Relaxed structures from a DFT study of SiMe3Cl adsorbed on amorphous SiO2 with 2.1 OSiMe3 and 2.1 OH per nm²

They can include metastable forms and reference structures, such as a clean host or a free molecule. Learned potentials proposed many of the starting structures, and made any amorphous part.

A slab (C12ClH45O60Si33), relaxed in r2SCAN+rVV10 with the first 34 atoms held:
151
Lattice="12.0481 0 0 -0.1842 12.0409 0 0 0 35" pbc="T T F"
H 6.495 8.504 5
H 1.397 2.37 5.221
H 5.891 4.253 5.189
H 11.44 11.547 5.236
O 0.269 11.591 5.618
O 0.771 2.226 5.933
O 8.161 3.645 6.092
H 10.633 4.226 6.212
Si 6.606 3.958 6.436
Si 6.571 8.685 6.449
Si 0.771 0.764 6.654
O 7.192 10.182 6.744
H 2.94 4.14 6.884
Si 9.444 3.98 7.027
O 5.941 2.668 7.147
O 7.549 7.546 7.092
O 5.076 8.57 7.086
O 2.237 0.405 7.21
O 6.488 5.182 7.481
O 9.145 0.083 7.704
O 11.695 0.874 7.784
O 9.067 5.368 7.81
O 3.884 10.753 7.875
O 9.703 2.679 7.951
Si 7.654 6.183 7.968
Si 7.948 10.878 8
Si 3.326 0.06 8.346
Si 10.2 1.178 8.301
Si 4.285 9.267 8.312
O 8.806 9.659 8.647
O 2.967 8.441 8.835
O 6.863 11.426 9.101
O 5.329 9.28 9.562
O 2.308 11.819 9.685
Si 3.015 4.289 8.328
O 3.028 5.887 8.441
O 4.475 1.162 8.663
Si 5.367 2.514 8.666
O 4.381 3.74 8.993
O 1.803 3.589 9.151
O 7.334 6.411 9.543
Si 2.853 7.012 9.553
O 6.548 2.643 9.787
O 10.342 1.084 9.908
O 1.403 6.77 10.237
Si 9.201 9.471 10.211
O 10.699 9.978 10.465
O 11.744 3.247 10.581
O 4.128 7.023 10.569
Si 1.311 3.303 10.672
O 9.003 7.961 10.723
Si 7.101 11.477 10.711
O 9.067 3.16 10.799
Si 10.471 2.329 10.949
Si 4.954 8.396 10.905
Si 7.613 2.452 10.995
Si 7.661 7.082 10.973
Si 2.007 0.278 11.139
O 7.909 0.87 11.073
O 8.186 10.363 11.089
O 1.967 1.911 11.222
O 0.335 11.775 11.367
O 6.393 7.978 11.483
O 1.722 4.573 11.629
Si 1.185 6.117 11.708
O 5.85 11.27 11.719
Si 11.41 10.569 11.789
O 3.966 9.243 11.86
O 7.951 6.066 12.196
O 11.722 6.138 12.296
O 2.762 11.62 12.264
O 10.746 1.791 12.445
O 0.197 9.313 12.379
O 7.119 2.851 12.494
O 1.973 7.182 12.668
O 10.318 11.216 12.807
Si 3.359 10.273 12.95
Si 1.163 8.439 13.347
Si 5.935 11.319 13.37
Si 10.241 0.645 13.476
Si 8.231 6.525 13.745
O 6.133 0.819 13.844
O 8.707 1.042 13.791
Si 7.336 1.89 13.801
Si 11.304 6.457 13.856
O 9.782 6.934 13.881
O 2.259 9.504 13.872
H 7.38 9.613 13.856
O 4.549 10.708 13.94
O 7.215 10.571 13.971
O 7.45 7.909 14.121
H 2.103 3.588 14.182
H 0.761 2.44 14.302
O 0.187 7.699 14.412
H 6.523 7.772 14.382
H 7.688 4.479 14.699
O 11.523 5.157 14.748
O 7.758 5.439 14.821
O 11.051 0.687 14.865
C 1.42 3.094 14.877
O 7.266 2.813 15.121
H 10.886 9.567 15.056
Cl 4.54 7.474 15.175
H 4.277 3.401 15.352
H 9.241 10.082 15.417
H 2.017 2.461 15.539
Si 0.425 4.34 15.829
C 10.265 10.061 15.801
H 5.091 4.864 15.909
H 2.272 5.989 16.061
C 4.838 3.838 16.182
H 1.222 11.395 16.166
Si 10.835 11.774 16.233
H 6.671 9.883 16.271
H 5.12 0.706 16.355
H 3.596 10.4 16.425
Si 6.358 2.841 16.536
H 10.573 2.931 16.485
C 1.515 5.559 16.72
H 10.268 9.432 16.697
H 8.939 0.855 16.901
H 7.322 8.377 16.918
C 0.521 11.793 16.904
H 6.74 0.414 16.992
C 5.892 1.101 17.019
C 11.289 3.556 17.023
H 4.172 3.874 17.048
H 0.923 6.377 17.139
Si 4.853 8.39 17.054
C 6.55 9.136 17.057
H 2.524 9.193 17.14
H 1.021 0.768 17.151
C 3.51 9.655 17.218
C 9.784 0.432 17.449
H 7.771 4.629 17.453
H 2.034 5.061 17.544
H 10.727 4.322 17.562
H 11.802 2.932 17.758
C 7.432 3.654 17.813
H 0.607 11.184 17.807
H 5.497 1.095 18.039
H 8.315 3.053 18.041
H 6.721 9.625 18.022
H 10.189 1.213 18.091
H 5.473 6.263 18.142
H 9.211 11.673 18.085
H 3.575 10.169 18.181
H 3.735 6.561 18.287
C 4.718 7.032 18.316
H 6.879 3.805 18.744
H 4.874 7.441 19.318

A slab (C12ClH45O60Si33), relaxed in r2SCAN+rVV10 with the first 34 atoms held:
151
Lattice="12.0481 0 0 -0.1842 12.0409 0 0 0 35" pbc="T T F"
H 6.495 8.504 5
H 1.397 2.37 5.221
H 5.891 4.253 5.189
H 11.44 11.547 5.236
O 0.269 11.591 5.618
O 0.771 2.226 5.933
O 8.161 3.645 6.092
H 10.633 4.226 6.212
Si 6.606 3.958 6.436
Si 6.571 8.685 6.449
Si 0.771 0.764 6.654
O 7.192 10.182 6.744
H 2.94 4.14 6.884
Si 9.444 3.98 7.027
O 5.941 2.668 7.147
O 7.549 7.546 7.092
O 5.076 8.57 7.086
O 2.237 0.405 7.21
O 6.488 5.182 7.481
O 9.145 0.083 7.704
O 11.695 0.874 7.784
O 9.067 5.368 7.81
O 3.884 10.753 7.875
O 9.703 2.679 7.951
Si 7.654 6.183 7.968
Si 7.948 10.878 8
Si 3.326 0.06 8.346
Si 10.2 1.178 8.301
Si 4.285 9.267 8.312
O 8.806 9.659 8.647
O 2.967 8.441 8.835
O 6.863 11.426 9.101
O 5.329 9.28 9.562
O 2.308 11.819 9.685
Si 3.024 4.284 8.323
O 3.044 5.882 8.436
O 4.473 1.159 8.66
Si 5.365 2.509 8.658
O 4.387 3.737 8.996
O 1.811 3.564 9.124
O 7.348 6.416 9.545
Si 2.86 7.008 9.544
O 6.561 2.62 9.753
O 10.342 1.095 9.909
O 1.392 6.761 10.194
Si 9.189 9.496 10.216
O 10.661 10.058 10.496
O 11.756 3.247 10.553
Si 1.324 3.287 10.648
O 4.132 7.018 10.565
O 9.038 7.976 10.694
Si 7.085 11.488 10.716
O 9.057 3.176 10.772
Si 10.466 2.356 10.931
Si 4.977 8.379 10.908
Si 7.614 2.447 10.965
Si 7.709 7.089 10.968
Si 1.997 0.269 11.139
O 7.931 0.867 11.071
O 8.138 10.343 11.099
O 1.986 1.904 11.215
O 0.304 11.826 11.372
O 6.418 7.951 11.497
O 1.749 4.567 11.582
Si 1.152 6.089 11.65
O 5.824 11.322 11.723
Si 11.363 10.646 11.824
O 3.999 9.216 11.881
O 11.687 6.035 12.238
O 8.094 6.086 12.169
O 2.709 11.555 12.261
O 10.719 1.866 12.444
O 7.06 2.856 12.432
O 0.126 9.384 12.434
O 1.877 7.18 12.628
O 10.292 11.313 12.855
Si 3.334 10.223 12.96
Si 1.063 8.417 13.337
Si 5.89 11.353 13.378
Si 10.219 0.756 13.509
H 2.747 3.355 13.7
Si 8.381 6.44 13.736
H 7.399 9.671 13.669
O 8.684 1.148 13.838
Si 7.284 1.964 13.782
O 6.125 0.844 13.883
Si 11.464 6.166 13.87
O 8.271 8.068 13.926
O 2.239 9.409 13.861
O 4.507 10.726 13.939
O 7.167 10.571 13.959
O 9.893 6.027 14.162
O 0.028 7.639 14.334
H 1.52 2.297 14.407
C 2.279 3.05 14.638
H 7.166 4.763 14.613
O 0.215 5.008 14.622
O 7.29 5.726 14.673
H 8.802 8.409 14.657
H 3.174 6.187 14.752
O 11.051 0.845 14.885
O 7.155 3.004 15.004
H 10.735 9.675 14.97
H 1.438 11.431 15.126
H 3.048 2.574 15.252
Si 1.515 4.498 15.519
H 9.284 10.432 15.647
C 2.734 5.895 15.709
H 6.285 9.082 15.814
C 10.346 10.225 15.828
H 5.7 7.441 16.094
C 1.051 11.651 16.122
Si 11.251 11.832 16.117
H 2.266 6.779 16.15
H 9.869 2.817 16.331
H 3.554 5.592 16.367
H 1.704 0.537 16.462
H 7.75 0.435 16.558
H 9.303 4.474 16.568
C 5.856 8.415 16.564
Si 7.436 2.894 16.653
H 10.421 9.576 16.704
H 4.881 8.821 16.849
H 1.376 10.846 16.786
C 9.187 3.443 16.911
H 6.089 0.847 16.971
H 0.089 3.211 17.048
C 7.132 1.124 17.141
H 6.346 5.048 17.082
H 5.185 3.716 17.244
C 0.846 3.986 17.178
C 6.21 4.032 17.457
Cl 8.68 7.225 17.473
H 0.374 4.824 17.696
C 10.882 0.476 17.758
H 9.803 0.628 17.806
H 1.634 3.589 17.823
H 8.105 10.455 17.884
H 11.369 1.42 18.006
H 9.493 3.4 17.959
Si 6.957 8.274 18.048
H 7.357 0.959 18.197
H 6.342 4.047 18.542
H 10.963 11.795 18.537
C 7.553 9.926 18.661
H 6.707 10.552 18.956
H 5.763 6.366 19.088
C 6.159 7.322 19.433
H 8.21 9.809 19.525
H 5.329 7.901 19.845
H 6.868 7.128 20.24

A slab (C9H36O60Si32), relaxed in r2SCAN+rVV10 with the first 34 atoms held:
137
Lattice="12.0481 0 0 -0.1842 12.0409 0 0 0 31" pbc="T T F"
H 6.495 8.504 5
H 1.397 2.37 5.221
H 5.891 4.253 5.189
H 11.44 11.547 5.236
O 0.269 11.591 5.618
O 0.771 2.226 5.933
O 8.161 3.645 6.092
H 10.633 4.226 6.212
Si 6.606 3.958 6.436
Si 6.571 8.685 6.449
Si 0.771 0.764 6.654
O 7.192 10.182 6.744
H 2.94 4.14 6.884
Si 9.444 3.98 7.027
O 5.941 2.668 7.147
O 7.549 7.546 7.092
O 5.076 8.57 7.086
O 2.237 0.405 7.21
O 6.488 5.182 7.481
O 9.145 0.083 7.704
O 11.695 0.874 7.784
O 9.067 5.368 7.81
O 3.884 10.753 7.875
O 9.703 2.679 7.951
Si 7.654 6.183 7.968
Si 7.948 10.878 8
Si 3.326 0.06 8.346
Si 10.2 1.178 8.301
Si 4.285 9.267 8.312
O 8.806 9.659 8.647
O 2.967 8.441 8.835
O 6.863 11.426 9.101
O 5.329 9.28 9.562
O 2.308 11.819 9.685
Si 3.026 4.285 8.322
O 3.056 5.883 8.429
O 4.474 1.158 8.66
Si 5.366 2.508 8.659
O 4.385 3.734 8.998
O 1.808 3.574 9.123
O 7.349 6.413 9.546
Si 2.862 7.007 9.539
O 6.561 2.621 9.754
O 10.342 1.095 9.909
O 1.391 6.753 10.18
Si 9.186 9.494 10.216
O 10.659 10.053 10.495
O 11.754 3.25 10.555
Si 1.322 3.29 10.645
O 4.129 7.018 10.566
O 9.035 7.973 10.697
Si 7.083 11.489 10.717
O 9.058 3.176 10.774
Si 10.466 2.356 10.933
Si 4.975 8.38 10.908
Si 7.614 2.449 10.968
Si 7.706 7.086 10.97
Si 1.994 0.271 11.137
O 7.93 0.869 11.072
O 8.136 10.343 11.098
O 1.983 1.906 11.208
O 0.301 11.826 11.37
O 6.415 7.947 11.497
O 1.749 4.569 11.583
Si 1.153 6.091 11.64
O 5.824 11.328 11.726
Si 11.359 10.647 11.822
O 3.999 9.222 11.878
O 11.689 6.041 12.231
O 8.085 6.08 12.175
O 2.706 11.56 12.26
O 10.72 1.863 12.445
O 7.061 2.864 12.434
O 0.118 9.386 12.44
O 1.879 7.189 12.609
O 10.284 11.31 12.852
Si 3.336 10.23 12.957
Si 1.069 8.421 13.33
Si 5.888 11.363 13.384
Si 10.211 0.753 13.509
H 2.59 3.146 13.652
Si 8.391 6.465 13.732
H 7.351 9.66 13.737
O 8.68 1.158 13.838
Si 7.28 1.975 13.786
O 6.119 0.857 13.88
Si 11.477 6.168 13.863
O 8.282 8.095 13.894
O 2.241 9.414 13.854
O 4.504 10.734 13.937
O 7.165 10.587 13.968
O 9.905 6.062 14.16
O 0.046 7.635 14.335
H 1.322 2.197 14.441
H 8.96 8.502 14.446
H 3.239 5.966 14.535
C 2.137 2.905 14.616
H 7.173 4.814 14.644
O 0.207 4.995 14.611
O 7.323 5.772 14.71
O 11.041 0.829 14.886
O 7.154 3.012 15.013
H 10.711 9.679 14.974
H 1.414 11.397 15.139
H 2.898 2.4 15.217
Si 1.517 4.435 15.466
C 2.833 5.75 15.525
H 9.249 10.418 15.665
C 10.312 10.215 15.837
H 2.451 6.685 15.944
C 1.024 11.606 16.136
Si 11.228 11.82 16.124
H 3.666 5.425 16.155
H 9.839 2.895 16.375
H 1.693 0.475 16.496
H 7.78 0.416 16.551
Si 7.397 2.873 16.668
H 9.216 4.519 16.67
H 10.4 9.561 16.709
H 1.33 10.783 16.787
H 6.1 0.791 16.92
C 9.128 3.472 16.971
C 7.133 1.086 17.123
H 0.07 3.34 17.128
H 6.216 4.989 17.116
C 0.901 4.046 17.178
H 5.119 3.607 17.256
C 6.128 3.962 17.475
H 0.54 4.944 17.686
C 10.869 0.492 17.754
H 9.791 0.648 17.804
H 1.687 3.604 17.796
H 11.361 1.441 17.972
H 9.421 3.392 18.02
H 7.325 0.914 18.185
H 10.956 11.833 18.55
H 6.251 3.97 18.561
